Relaxed surfaces of PdSbTe (P213)

Miller indices refer to the conventional cell with roughly a = 6.5 Å. A slab's termination, or an adsorbate's site, needn't be the most stable one. Unless it was free, the lattice is the bulk crystal's, which may come from another functional.

A (100) slab with CO added as an adsorbate (1 C, 1 O, 8 Pd, 8 Sb and 8 Te atoms), relaxed in r2SCAN with the first 16 atoms held:
26
Lattice="6.6097 0 0 0 6.6097 0 0 0 25.861" pbc="T T F"
Te 0.673 2.537 5.889
Sb 3.872 4.011 5.944
Pd 4.85 1.734 6.911
Pd 1.58 4.911 6.888
Sb 2.385 0.847 7.413
Te 5.667 5.757 7.379
Sb 5.925 2.503 9.241
Te 2.629 4.09 9.248
Pd 1.75 1.619 10.001
Pd 5.12 4.929 10.084
Sb 0.955 5.77 10.83
Te 4.254 0.823 10.868
Te 0.95 2.482 12.493
Sb 4.26 4.144 12.531
Pd 1.815 4.985 13.276
Pd 5.055 1.686 13.36
Sb 2.623 0.811 14.093
Te 5.904 5.796 14.229
Sb 5.827 2.448 15.851
Te 2.47 4.238 15.922
Pd 1.693 1.693 16.449
Pd 5.072 5.016 16.688
Sb 0.894 6.038 17.48
Te 4.107 0.995 17.569
C 4.895 4.406 18.534
O 4.803 4.179 19.644

A (100) slab with CO added as an adsorbate (1 C, 1 O, 8 Pd, 8 Sb and 8 Te atoms), relaxed in r2SCAN with the first 16 atoms held:
26
Lattice="6.6097 0 0 0 6.6097 0 0 0 25.861" pbc="T T F"
Te 0.673 2.537 5.889
Sb 3.872 4.011 5.944
Pd 4.85 1.734 6.911
Pd 1.58 4.911 6.888
Sb 2.385 0.847 7.413
Te 5.667 5.757 7.379
Sb 5.925 2.503 9.241
Te 2.629 4.09 9.248
Pd 1.75 1.619 10.001
Pd 5.12 4.929 10.084
Sb 0.955 5.77 10.83
Te 4.254 0.823 10.868
Te 0.95 2.482 12.493
Sb 4.26 4.144 12.531
Pd 1.815 4.985 13.276
Pd 5.055 1.686 13.36
Sb 2.619 0.802 14.123
Te 5.928 5.823 14.115
Sb 5.691 2.455 15.949
Te 2.362 4.159 15.964
Pd 1.546 1.57 16.449
Pd 4.887 4.998 16.476
Sb 0.573 5.899 17.415
Te 3.981 0.765 17.473
C 4.024 3.961 19.723
O 4.918 3.919 20.409

A (100) slab (8 Pd, 8 Sb and 8 Te atoms), relaxed in r2SCAN with the first 16 atoms held:
24
Lattice="6.6097 0 0 0 6.6097 0 0 0 25.861" pbc="T T F"
Te 0.673 2.537 5.889
Sb 3.872 4.011 5.944
Pd 4.85 1.734 6.911
Pd 1.58 4.911 6.888
Sb 2.385 0.847 7.413
Te 5.667 5.757 7.379
Sb 5.925 2.503 9.241
Te 2.629 4.09 9.248
Pd 1.75 1.619 10.001
Pd 5.12 4.929 10.084
Sb 0.955 5.77 10.83
Te 4.254 0.823 10.868
Te 0.95 2.482 12.493
Sb 4.26 4.144 12.531
Pd 1.815 4.985 13.276
Pd 5.055 1.686 13.36
Sb 2.618 0.802 14.122
Te 5.929 5.824 14.116
Sb 5.686 2.456 15.948
Te 2.358 4.158 15.974
Pd 1.539 1.568 16.45
Pd 4.881 5.002 16.471
Sb 0.563 5.898 17.417
Te 3.974 0.768 17.472
